Relaxed structures: I41/amd Sn(110) on Fd-3m LuIr2(110)

6 cells of Sn(110) on 2 of LuIr2(110), with [001] along [1-1-2]; the film is strained by +4.0% and −4.8% in the plane and +0.2% along its normal. The learned potential PET-MAD placed the film on the substrate, for up to three pairs of terminations. DFT then relaxed up to 6 Å on each side of the interface, with the rest of the substrate held and the rest of the film rigid, and the same atoms of each slab alone.

The interface (Ir40Lu20Sn36), relaxed in r2SCAN+rVV10:
96
Lattice="5.2542 7.4306 0 -5.2542 7.4306 0 0 0 36" pbc="T T F"
Lu 0.005 1.981 6.503
Lu -2.625 7.305 6.502
Lu 2.63 7.305 6.502
Lu 0.005 9.412 6.503
Ir -1.306 4.637 6.6
Ir 1.318 4.644 6.6
Ir -1.306 12.068 6.6
Ir 1.318 12.074 6.6
Ir 0 6.6 7.525
Ir -2.625 10.117 7.526
Ir 2.63 10.117 7.526
Ir 0 14.03 7.525
Lu 0.002 3.735 9.044
Lu -2.625 5.549 9.043
Lu 2.629 5.549 9.043
Ir -3.936 8.355 9.007
Ir -1.309 8.362 9.008
Ir 1.318 8.355 9.007
Ir 3.945 8.362 9.008
Lu 0.002 11.165 9.044
Ir 0.002 6.501 10.248
Ir -2.626 10.216 10.247
Ir 2.628 10.216 10.247
Ir 0.002 13.932 10.248
Lu 0 1.858 11.581
Ir -1.314 4.644 11.581
Ir 1.314 4.644 11.581
Lu -2.627 7.431 11.581
Lu 2.627 7.431 11.581
Lu 0 9.288 11.581
Ir -1.314 12.075 11.581
Ir 1.314 12.075 11.581
Ir 0.022 6.516 12.868
Ir -2.622 10.232 12.888
Ir 2.605 10.204 12.868
Ir -0.005 13.918 12.887
Ir -3.942 8.361 14.122
Lu 0.006 3.75 14.168
Lu -2.636 5.539 14.168
Lu 2.631 5.574 14.193
Ir -1.32 8.351 14.156
Ir 3.943 8.364 14.156
Lu -0.007 11.145 14.193
Ir 1.312 8.36 14.256
Ir -0.067 6.444 15.476
Ir -2.642 10.153 15.52
Ir 2.693 10.277 15.475
Ir 0.016 13.998 15.52
Ir -1.318 12.079 16.634
Lu 0.032 1.942 16.679
Ir 1.322 4.646 16.692
Lu -2.662 7.348 16.68
Lu 2.636 7.492 16.723
Lu -0.014 9.229 16.724
Ir 1.297 12.069 16.693
Ir -1.317 4.647 16.951
Ir 0.174 6.695 18.239
Ir 2.452 10.024 18.238
Ir -2.511 10.358 18.32
Ir -0.117 13.796 18.317
Sn 0.176 3.873 19.117
Sn -2.809 5.42 19.118
Sn 2.6 5.673 19.088
Sn 0.025 11.048 19.088
Sn -1.78 8.15 19.499
Sn 4.405 8.573 19.499
Sn 0.473 7.141 21.07
Sn 2.147 9.576 21.07
Sn -2.378 10.935 21.251
Sn -0.256 13.211 21.255
Sn -1.319 4.643 21.643
Sn -3.946 8.357 21.635
Sn 3.533 7.716 23.244
Sn -0.906 9.011 23.241
Sn 1.689 5.351 23.377
Sn 0.939 11.373 23.381
Sn -0.004 2.779 23.591
Sn -2.619 6.517 23.592
Sn -2.187 3.408 25.509
Sn -0.436 5.885 25.509
Sn -4.814 7.124 25.509
Sn 1.316 8.362 25.509
Sn -3.063 9.601 25.509
Sn -1.312 12.078 25.509
Sn -0.88 1.537 27.651
Sn 0.871 4.013 27.651
Sn -3.507 5.252 27.651
Sn 2.623 6.49 27.651
Sn -1.756 7.729 27.651
Sn -0.004 10.206 27.651
Sn -1.312 4.648 29.604
Sn 0.44 7.125 29.604
Sn -3.939 8.364 29.604
Sn 2.191 9.602 29.604
Sn -2.188 10.841 29.604
Sn -0.436 13.317 29.604

The strained slab of I41/amd Sn(110) alone (Sn36), relaxed in r2SCAN+rVV10:
36
Lattice="5.2542 7.4306 0 -5.2542 7.4306 0 0 0 24" pbc="T T F"
Sn 1.051 4.523 6.739
Sn 2.795 7.01 6.739
Sn -1.581 8.23 6.747
Sn 0.168 10.707 6.746
Sn -0.697 2.05 6.756
Sn -3.337 5.759 6.753
Sn -1.448 4.521 8.765
Sn 0.306 6.995 8.758
Sn -4.057 8.267 8.774
Sn 2.05 9.479 8.769
Sn -2.304 10.741 8.757
Sn -0.563 13.227 8.761
Sn 0.17 3.105 10.937
Sn 1.931 5.574 10.922
Sn -2.439 6.84 10.936
Sn 3.681 8.052 10.929
Sn -0.686 9.316 10.928
Sn 1.065 11.794 10.927
Sn -2.18 3.411 13.029
Sn -0.429 5.888 13.029
Sn -4.807 7.126 13.029
Sn 1.323 8.365 13.029
Sn -3.056 9.603 13.029
Sn -1.304 12.08 13.029
Sn -0.873 1.539 15.171
Sn 0.878 4.016 15.171
Sn -3.5 5.255 15.171
Sn 2.63 6.493 15.171
Sn -1.749 7.731 15.171
Sn 0.003 10.208 15.171
Sn -1.305 4.651 17.123
Sn 0.447 7.128 17.123
Sn -3.932 8.366 17.123
Sn 2.198 9.605 17.123
Sn -2.18 10.843 17.123
Sn -0.429 13.32 17.123

The interface (Ir40Lu20Sn36), relaxed in r2SCAN+rVV10:
96
Lattice="5.2542 7.4306 0 -5.2542 7.4306 0 0 0 38.4" pbc="T T F"
Ir -2.616 10.416 7.094
Ir 2.639 10.416 7.094
Lu 0.005 3.539 8.084
Lu 0.005 10.969 8.084
Lu -2.624 5.595 8.19
Lu 2.63 5.595 8.19
Ir -3.928 8.349 8.363
Ir 1.326 8.349 8.363
Ir -1.313 8.352 8.362
Ir 3.941 8.352 8.362
Ir 0.003 6.402 9.313
Ir 0.003 13.833 9.313
Ir -2.624 10.168 9.618
Ir 2.63 10.168 9.618
Lu -0.001 1.849 10.842
Ir -1.306 4.65 10.82
Ir 1.308 4.647 10.826
Lu -2.629 7.39 10.839
Lu 2.626 7.39 10.839
Lu -0.001 9.279 10.842
Ir -1.306 12.08 10.82
Ir 1.308 12.078 10.826
Ir 0.001 6.504 12.09
Ir 0.001 13.934 12.09
Ir -2.625 10.244 12.172
Ir 2.629 10.244 12.172
Lu 0 3.715 13.441
Lu -2.627 5.573 13.441
Lu 2.627 5.573 13.441
Ir -3.941 8.36 13.441
Ir -1.314 8.36 13.441
Ir 1.314 8.36 13.441
Ir 3.941 8.36 13.441
Lu 0 11.146 13.441
Ir 0.02 6.499 14.735
Ir 0.022 13.925 14.729
Ir -2.665 10.166 14.809
Ir 2.598 10.163 14.809
Lu -0.013 1.805 16.017
Ir -1.29 4.625 16.011
Lu -0.018 9.24 16.012
Ir -1.292 12.059 16.009
Ir 1.341 4.666 16.109
Lu -2.634 7.436 16.093
Lu 2.62 7.438 16.095
Ir 1.341 12.088 16.106
Ir -0.056 13.982 17.346
Ir -0.065 6.559 17.352
Ir -2.579 10.198 17.372
Ir 2.676 10.194 17.378
Lu 0.022 3.669 18.44
Lu 0.024 11.094 18.439
Lu -2.61 5.586 18.607
Lu 2.64 5.6 18.621
Ir -3.926 8.396 18.572
Ir 1.329 8.389 18.572
Ir 3.979 8.415 18.897
Ir -1.264 8.458 18.901
Ir 2.444 10.436 20.143
Ir -2.812 10.464 20.138
Sn 0.013 6.294 20.231
Sn 0.043 13.696 20.207
Sn -0.173 2.346 21.016
Sn -2.769 7.816 21.065
Sn 2.447 7.833 21.099
Sn -0.175 9.87 21.057
Sn -2.599 3.906 22.616
Sn 2.416 4.031 22.577
Sn 4.324 6.202 23.056
Sn -1.042 6.332 23.11
Sn 0.746 1.201 23.517
Sn 0.513 8.77 23.655
Sn 0.581 11.679 24.832
Sn -1.866 9.775 25.038
Sn -1.03 2.89 25.085
Sn 0.944 5.192 25.059
Sn 2.758 7.658 25.22
Sn -3.255 6.783 25.378
Sn 1.417 2.279 27.253
Sn 3.169 4.756 27.253
Sn -1.21 5.994 27.253
Sn 4.92 7.233 27.253
Sn 0.542 8.471 27.253
Sn 2.293 10.948 27.253
Sn 0.098 4.123 29.394
Sn 1.849 6.6 29.394
Sn -2.53 7.838 29.394
Sn 3.6 9.076 29.394
Sn -0.778 10.315 29.394
Sn 0.973 12.792 29.394
Sn 0.542 1.042 31.347
Sn 2.293 3.519 31.347
Sn -2.086 4.758 31.347
Sn 4.044 5.996 31.347
Sn -0.334 7.234 31.347
Sn 1.417 9.711 31.347

The interface (Ir40Lu20Sn36), relaxed in r2SCAN+rVV10:
96
Lattice="5.2542 7.4306 0 -5.2542 7.4306 0 0 0 38.4" pbc="T T F"
Ir 0.011 6.275 7.186
Ir -2.619 10.45 7.188
Ir 2.635 10.45 7.188
Ir 0.011 13.706 7.186
Lu 0.002 3.639 8.157
Lu -2.624 5.645 8.157
Lu 2.63 5.645 8.157
Lu 0.002 11.07 8.157
Ir -3.934 8.361 8.357
Ir -1.311 8.357 8.357
Ir 1.32 8.361 8.357
Ir 3.943 8.357 8.357
Ir 0.003 6.538 9.704
Ir -2.625 10.174 9.709
Ir 2.63 10.174 9.709
Ir 0.003 13.968 9.704
Lu -0.002 1.865 10.937
Lu -2.629 7.417 10.938
Lu 2.625 7.417 10.938
Lu -0.002 9.295 10.937
Ir -1.311 4.644 10.966
Ir 1.315 4.643 10.968
Ir -1.311 12.075 10.966
Ir 1.315 12.074 10.968
Ir 0 6.502 12.297
Ir -2.627 10.217 12.297
Ir 2.627 10.217 12.297
Ir 0 13.932 12.297
Lu 0 3.715 13.611
Lu -2.627 5.573 13.611
Lu 2.627 5.573 13.611
Ir -3.941 8.36 13.611
Ir -1.314 8.36 13.611
Ir 1.314 8.36 13.611
Ir 3.941 8.36 13.611
Lu 0 11.146 13.611
Ir 0.008 6.555 14.973
Ir -2.638 10.162 14.992
Ir 2.624 10.161 14.986
Ir 0.003 13.999 14.983
Lu 0 1.838 16.152
Ir -1.319 4.654 16.223
Ir 1.315 4.657 16.242
Lu -2.613 7.443 16.19
Lu 2.635 7.469 16.167
Lu 0.009 9.262 16.241
Ir -1.31 12.079 16.163
Ir 1.314 12.084 16.16
Ir -0.019 6.504 17.578
Ir -2.575 10.267 17.6
Ir 2.585 10.338 17.616
Ir -0.005 13.826 17.605
Ir -3.926 8.345 18.618
Ir 3.957 8.388 18.649
Lu 0.011 3.601 18.659
Lu 2.636 5.703 18.664
Ir 1.363 8.35 18.746
Lu -2.629 5.729 18.776
Lu -0.017 11.097 18.775
Ir -1.26 8.435 18.915
Sn 0.026 6.181 20.443
Sn 2.715 10.326 20.405
Sn -0.032 14.153 20.443
Sn -2.823 9.904 20.547
Sn 0.205 8.936 21.299
Sn 2.908 5.172 21.704
Sn -0.307 1.937 22.081
Sn -3.033 5.637 22.089
Sn -0.014 11.474 23.235
Sn 0.329 4.723 23.322
Sn 2.625 7.817 23.288
Sn -2.256 8.468 23.294
Sn 0.466 1.027 25.031
Sn 2.378 3.441 25.147
Sn -0.199 7.19 25.07
Sn -2.064 4.727 25.167
Sn 4.111 5.975 25.234
Sn 1.433 9.749 25.208
Sn 0.127 4.054 27.249
Sn 1.878 6.531 27.249
Sn -2.5 7.769 27.249
Sn 3.63 9.008 27.249
Sn -0.749 10.246 27.249
Sn 1.003 12.723 27.249
Sn 1.434 2.182 29.391
Sn 3.186 4.659 29.391
Sn -1.193 5.897 29.391
Sn 4.937 7.136 29.391
Sn 0.558 8.374 29.391
Sn 2.31 10.851 29.391
Sn -0.749 2.817 31.343
Sn 1.003 5.294 31.343
Sn -3.376 6.532 31.343
Sn 2.754 7.771 31.343
Sn -1.624 9.009 31.343
Sn 0.127 11.486 31.343
